Relaxed surfaces of YNi4Cu (P6/mmm)

Miller indices refer to the conventional cell with roughly a = 4.9 Å, c = 7.8 Å. A slab's termination, or an adsorbate's site, needn't be the most stable one. Unless it was free, the lattice is the bulk crystal's, which may come from another functional.

A (0001) slab (2 Cu, 8 Ni and 2 Y atoms, net moment 2.4 μB), relaxed in RPBE with the first 6 atoms held:
12
Lattice="4.9758 0 0 -2.4879 4.3092 0 0 0 21.2734" pbc="T T F"
Ni 2.488 0 9.679
Ni -1.244 2.155 9.679
Ni 1.244 2.155 9.679
Y 0 0 11.651
Ni 2.488 1.436 11.651
Ni 0 2.873 11.651
Cu 2.488 1.436 7.598
Cu 0 2.873 7.598
Y 0 0 8.079
Ni 2.488 0 13.581
Ni -1.244 2.155 13.581
Ni 1.244 2.155 13.581

A (0001) slab (2 Cu, 8 Ni and 2 Y atoms, net moment 2.3 μB), relaxed in RPBE with the first 6 atoms held:
12
Lattice="4.9758 0 0 -2.4879 4.3092 0 0 0 21.2734" pbc="T T F"
Cu 2.488 1.436 6.348
Cu 0 2.873 6.348
Y 0 0 6.829
Ni 2.488 0 8.429
Ni -1.244 2.155 8.429
Ni 1.244 2.155 8.429
Ni 2.488 1.436 10.4
Ni 0 2.873 10.4
Y 0 0 10.62
Ni 2.488 0 12.352
Ni -1.244 2.155 12.352
Ni 1.244 2.155 12.352

A (0001) slab (2 Cu, 8 Ni and 2 Y atoms, net moment 2.4 μB), relaxed in RPBE with the first 6 atoms held:
12
Lattice="4.9758 0 0 -2.4879 4.3092 0 0 0 21.2734" pbc="T T F"
Ni 2.488 0 6.443
Ni -1.244 2.155 6.443
Ni 1.244 2.155 6.443
Y 0 0 8.372
Ni 2.488 1.436 8.372
Ni 0 2.873 8.372
Ni 2.488 0 10.379
Ni -1.244 2.155 10.379
Ni 1.244 2.155 10.379
Y 0 0 11.968
Cu 2.488 1.436 12.457
Cu 0 2.873 12.457

A (0001) slab with N added as an adsorbate (2 Cu, 1 N, 8 Ni and 2 Y atoms), relaxed in RPBE with the first 6 atoms held:
13
Lattice="4.9758 0 0 -2.4879 4.3092 0 0 0 21.2734" pbc="T T F"
Cu 2.488 1.436 6.348
Cu 0 2.873 6.348
Y 0 0 6.829
Ni 2.488 0 8.429
Ni -1.244 2.155 8.429
Ni 1.244 2.155 8.429
Ni 2.488 1.436 10.416
Ni 0 2.873 10.386
Y 0 0 10.611
Ni 2.488 0.044 12.449
Ni 1.282 2.133 12.449
Ni 3.694 2.133 12.449
N 0 2.873 13.39
